Relaxed structures: I41/amd HfSiO4(110) on R-3m KLaTe2(01-12)

3 cells of HfSiO4(110) on 2 of KLaTe2(01-12), with [1-10] along [2-1-10]; the film is strained by +1.2% and −4.6% in the plane and +1.6% along its normal. The learned potential PET-MAD placed the film on the substrate, for up to three pairs of terminations. DFT then relaxed up to 6 Å on each side of the interface, with the rest of the substrate held and the rest of the film rigid, and the same atoms of each slab alone.

The interface (24 Hf, 10 K, 10 La, 96 O, 24 Si and 20 Te atoms), relaxed in r2SCAN+rVV10:
184
Lattice="-9.3835 0 0 -4.6917 -8.5285 0 0 0 51.2" pbc="T T F"
Te -9.386 -8.244 6.516
Te -4.694 -8.244 6.516
K -9.384 -5.235 8.248
K -4.692 -5.235 8.248
La -7.04 -0.627 8.279
La -2.349 -0.627 8.279
Te -9.386 -2.154 10.08
Te -4.694 -2.154 10.08
Te -11.733 -6.773 10.344
Te -7.041 -6.773 10.344
La -9.383 -8.136 12.118
La -4.692 -8.136 12.118
K -7.038 -3.872 12.118
K -2.346 -3.872 12.118
Te -7.038 -0.865 13.967
Te -2.346 -0.865 13.967
Te -9.383 -5.588 14.121
Te -4.692 -5.588 14.121
La -11.729 -6.845 15.97
La -7.038 -6.845 15.97
K -9.383 -2.581 15.97
K -4.692 -2.581 15.97
Te -9.383 -8.103 17.82
Te -4.692 -8.103 17.82
Te -11.729 -4.297 17.974
Te -7.038 -4.297 17.974
La -9.383 -5.555 19.823
La -4.692 -5.555 19.823
K -7.038 -1.29 19.823
K -2.346 -1.29 19.823
Te -11.728 -6.76 21.618
Te -7.016 -6.929 21.73
Te -9.279 -3.06 21.696
Te -4.843 -2.797 21.952
La -2.454 -4.119 23.485
La -6.784 -4.566 23.763
K -9.287 -0.733 24.124
K -9.541 -7.687 24.179
Te -4.239 -6.171 25.009
Te -9.424 -4.076 25.337
O -3.024 -3.472 26.148
O -7.555 -6.514 26.226
O -1.645 -1.071 26.243
O -7.522 -0.844 26.209
O -6.322 -4.011 26.253
O -10.752 -7.002 26.396
Si -11.624 -8.134 27.12
Si -6.961 -5.264 27.114
Si -2.304 -2.347 27.054
Hf -11.674 -5.252 27.154
Hf -6.956 -8.063 27.414
Hf -7.029 -2.436 27.395
O -12.6 -7.187 28.031
O -3.281 -1.387 27.984
O -6.032 -6.206 28.088
O -7.86 -4.336 28.135
O -10.837 -3.31 28.08
O -6.084 -0.608 28.114
O -8.478 -7.681 28.738
O -10.261 -5.621 28.742
O -3.715 -4.874 28.695
O -5.503 -2.838 28.731
O -8.498 -2.028 28.729
O -5.519 -8.493 28.783
Si -9.376 -6.656 29.6
Hf -4.585 -6.671 29.568
Si -4.592 -3.856 29.58
Hf -9.377 -3.846 29.568
Si -9.33 -0.996 29.641
Hf -4.636 -0.999 29.589
O -3.737 -2.805 30.438
O -13.129 -8.504 30.475
O -10.214 -7.712 30.462
O -8.502 -5.652 30.49
O -5.451 -4.868 30.477
O -10.187 -2.02 30.504
O -6.115 -7.071 31.066
O -12.521 -6.29 31.067
O -10.816 -4.223 31.077
O -7.838 -3.442 31.058
O -6.108 -1.393 31.074
O -3.148 -0.598 31.065
Hf -11.671 -8.103 31.946
Hf -6.979 -5.26 31.946
Hf -2.287 -2.417 31.946
Si -6.978 -8.102 31.95
Si -11.67 -5.259 31.95
Si -6.978 -2.416 31.95
O -7.864 -7.09 32.824
O -10.783 -6.272 32.821
O -3.172 -4.247 32.824
O -6.091 -3.429 32.821
O -7.864 -1.404 32.824
O -1.399 -0.587 32.821
O -10.21 -8.51 33.428
O -13.13 -7.692 33.431
O -5.518 -5.668 33.428
O -8.438 -4.85 33.431
O -10.21 -2.825 33.428
O -3.746 -2.007 33.431
Hf -9.324 -6.679 34.305
Si -4.634 -6.68 34.302
Si -9.326 -3.837 34.302
Hf -4.632 -3.836 34.305
Hf -9.324 -0.993 34.305
Si -4.634 -0.994 34.302
O -8.462 -8.505 35.189
O -5.499 -7.699 35.187
O -3.77 -5.662 35.189
O -10.19 -4.856 35.187
O -8.462 -2.819 35.189
O -5.499 -2.013 35.187
O -10.806 -7.085 35.774
O -7.844 -6.277 35.776
O -6.114 -4.242 35.774
O -3.152 -3.434 35.776
O -1.423 -1.399 35.774
O -7.844 -0.592 35.776
Si -11.67 -8.102 36.66
Hf -6.979 -8.103 36.656
Hf -11.671 -5.26 36.656
Si -6.978 -5.259 36.66
Hf -6.979 -2.417 36.656
Si -2.287 -2.416 36.66
O -12.555 -7.09 37.534
O -6.091 -6.272 37.531
O -7.864 -4.247 37.534
O -10.783 -3.429 37.531
O -3.172 -1.404 37.534
O -6.091 -0.587 37.531
O -5.518 -8.51 38.138
O -8.438 -7.692 38.141
O -10.21 -5.668 38.138
O -3.746 -4.85 38.141
O -5.518 -2.825 38.138
O -8.438 -2.007 38.141
Si -9.326 -6.68 39.012
Hf -4.632 -6.679 39.015
Hf -9.324 -3.836 39.015
Si -4.634 -3.837 39.012
Si -9.326 -0.994 39.012
Hf -4.632 -0.993 39.015
O -13.161 -8.495 39.9
O -10.184 -7.707 39.897
O -8.469 -5.652 39.9
O -5.493 -4.864 39.897
O -3.777 -2.809 39.9
O -10.185 -2.021 39.897
O -6.114 -7.069 40.49
O -12.536 -6.291 40.492
O -10.806 -4.227 40.49
O -7.844 -3.448 40.492
O -6.114 -1.384 40.49
O -3.152 -0.605 40.492
Si -6.978 -8.101 41.349
Si -11.67 -5.259 41.349
Si -6.978 -2.416 41.349
Hf -11.671 -8.102 41.398
Hf -6.979 -5.259 41.398
Hf -2.288 -2.417 41.398
O -7.875 -7.079 42.208
O -10.773 -6.283 42.207
O -3.183 -4.236 42.208
O -6.081 -3.44 42.207
O -7.875 -1.393 42.208
O -1.389 -0.597 42.207
O -13.039 -7.614 42.953
O -5.613 -5.745 42.954
O -8.348 -4.771 42.953
O -10.305 -2.903 42.954
O -3.656 -1.929 42.953
O -5.613 -0.06 42.954
Hf -9.325 -6.681 43.61
Hf -4.633 -3.838 43.61
Hf -9.325 -0.995 43.61
Si -4.633 -6.68 43.923
Si -9.325 -3.837 43.923
Si -4.633 -0.994 43.923
O -8.698 -8.251 44.719
O -5.259 -7.952 44.72
O -4.006 -5.408 44.719
O -9.95 -5.11 44.72
O -8.698 -2.565 44.719
O -5.259 -2.267 44.72

The strained slab of I41/amd HfSiO4(110) alone (24 Hf, 96 O and 24 Si atoms), relaxed in r2SCAN+rVV10:
144
Lattice="-9.3835 0 0 -4.6917 -8.5285 0 0 0 32" pbc="T T F"
O -11.006 -6.825 6.778
O -7.603 -6.518 6.778
O -6.314 -3.982 6.778
O -2.911 -3.675 6.778
O -1.623 -1.139 6.778
O -7.603 -0.832 6.778
Si -11.65 -8.093 7.564
Si -6.958 -5.25 7.564
Si -2.267 -2.407 7.564
Hf -6.958 -8.093 7.868
Hf -11.65 -5.25 7.868
Hf -6.958 -2.407 7.868
O -12.628 -7.154 8.528
O -5.981 -6.189 8.528
O -7.936 -4.311 8.528
O -10.673 -3.346 8.528
O -3.244 -1.469 8.528
O -5.981 -0.503 8.528
O -5.507 -8.486 9.278
O -8.409 -7.699 9.278
O -10.199 -5.644 9.278
O -3.717 -4.856 9.278
O -5.508 -2.801 9.278
O -8.409 -2.014 9.278
Si -9.305 -6.672 10.133
Hf -4.612 -6.672 10.09
Hf -9.304 -3.829 10.09
Si -4.613 -3.829 10.133
Si -9.305 -0.986 10.133
Hf -4.612 -0.986 10.09
O -13.13 -8.484 10.992
O -10.172 -7.702 10.991
O -8.438 -5.642 10.992
O -5.481 -4.859 10.991
O -3.746 -2.799 10.992
O -10.172 -2.017 10.991
O -6.1 -7.064 11.584
O -12.509 -6.279 11.585
O -10.792 -4.221 11.584
O -7.818 -3.436 11.585
O -6.1 -1.379 11.584
O -3.126 -0.593 11.585
Hf -11.65 -8.094 12.465
Si -6.958 -8.093 12.469
Hf -6.958 -5.251 12.465
Si -11.649 -5.25 12.469
Si -6.958 -2.407 12.469
Hf -2.267 -2.409 12.465
O -7.843 -7.081 13.343
O -10.762 -6.263 13.339
O -3.151 -4.238 13.343
O -6.07 -3.421 13.339
O -7.843 -1.395 13.343
O -1.379 -0.578 13.339
O -10.19 -8.502 13.947
O -13.109 -7.684 13.95
O -5.498 -5.659 13.947
O -8.417 -4.841 13.95
O -10.189 -2.816 13.947
O -3.726 -1.998 13.95
Hf -9.303 -6.67 14.823
Si -4.613 -6.671 14.821
Si -9.305 -3.828 14.821
Hf -4.611 -3.827 14.823
Hf -9.303 -0.985 14.823
Si -4.613 -0.985 14.821
O -8.441 -8.496 15.708
O -5.478 -7.69 15.705
O -3.75 -5.653 15.708
O -10.17 -4.847 15.705
O -8.441 -2.81 15.708
O -5.478 -2.004 15.705
O -10.785 -7.076 16.292
O -7.823 -6.268 16.295
O -6.094 -4.233 16.292
O -3.132 -3.425 16.295
O -1.402 -1.39 16.292
O -7.823 -0.583 16.295
Si -11.649 -8.093 17.179
Hf -6.958 -8.094 17.175
Hf -11.65 -5.251 17.175
Si -6.958 -5.25 17.179
Hf -6.958 -2.409 17.175
Si -2.266 -2.407 17.179
O -6.07 -6.263 18.049
O -10.762 -3.421 18.049
O -6.07 -0.578 18.049
O -12.535 -7.081 18.053
O -7.843 -4.238 18.053
O -3.151 -1.395 18.053
O -5.498 -8.502 18.657
O -8.417 -7.684 18.66
O -10.19 -5.659 18.657
O -3.726 -4.841 18.66
O -5.498 -2.816 18.657
O -8.418 -1.998 18.66
Si -9.305 -6.671 19.531
Hf -4.611 -6.67 19.533
Hf -9.303 -3.827 19.533
Si -4.613 -3.828 19.531
Si -9.305 -0.985 19.531
Hf -4.611 -0.985 19.533
O -13.14 -8.486 20.418
O -10.164 -7.698 20.416
O -8.448 -5.644 20.418
O -5.472 -4.856 20.416
O -3.756 -2.801 20.418
O -10.164 -2.013 20.416
O -6.093 -7.061 21.009
O -12.515 -6.282 21.011
O -10.785 -4.218 21.009
O -7.824 -3.439 21.011
O -6.093 -1.375 21.009
O -3.132 -0.597 21.011
Hf -11.65 -8.094 21.916
Si -6.958 -8.093 21.867
Hf -6.959 -5.251 21.916
Si -11.649 -5.25 21.867
Si -6.958 -2.407 21.867
Hf -2.267 -2.408 21.916
O -7.854 -7.07 22.726
O -10.752 -6.274 22.726
O -3.163 -4.227 22.726
O -6.061 -3.431 22.726
O -7.854 -1.384 22.726
O -1.369 -0.588 22.726
O -13.019 -7.606 23.471
O -5.592 -5.737 23.472
O -8.327 -4.763 23.471
O -10.284 -2.894 23.472
O -3.635 -1.92 23.471
O -5.592 -0.051 23.472
Hf -9.304 -6.672 24.129
Hf -4.612 -3.829 24.129
Hf -9.304 -0.986 24.129
Si -4.613 -6.671 24.442
Si -9.305 -3.829 24.442
Si -4.613 -0.986 24.442
O -8.678 -8.242 25.238
O -5.238 -7.944 25.239
O -3.986 -5.399 25.238
O -9.93 -5.101 25.239
O -8.678 -2.556 25.238
O -5.238 -2.258 25.239
